Relaxed crystal structures

Li2SnI6 (P-31m), relaxed in r2SCAN+rVV10:
{"group": "P-31m", "cell": {"a": 7.207, "c": 6.916}, "sites": [["Li", "2c", "1/3", "2/3", 0], ["Sn", "1a", 0, 0, 0], ["I", "6k", 0.3259, 0, 0.2422]]}
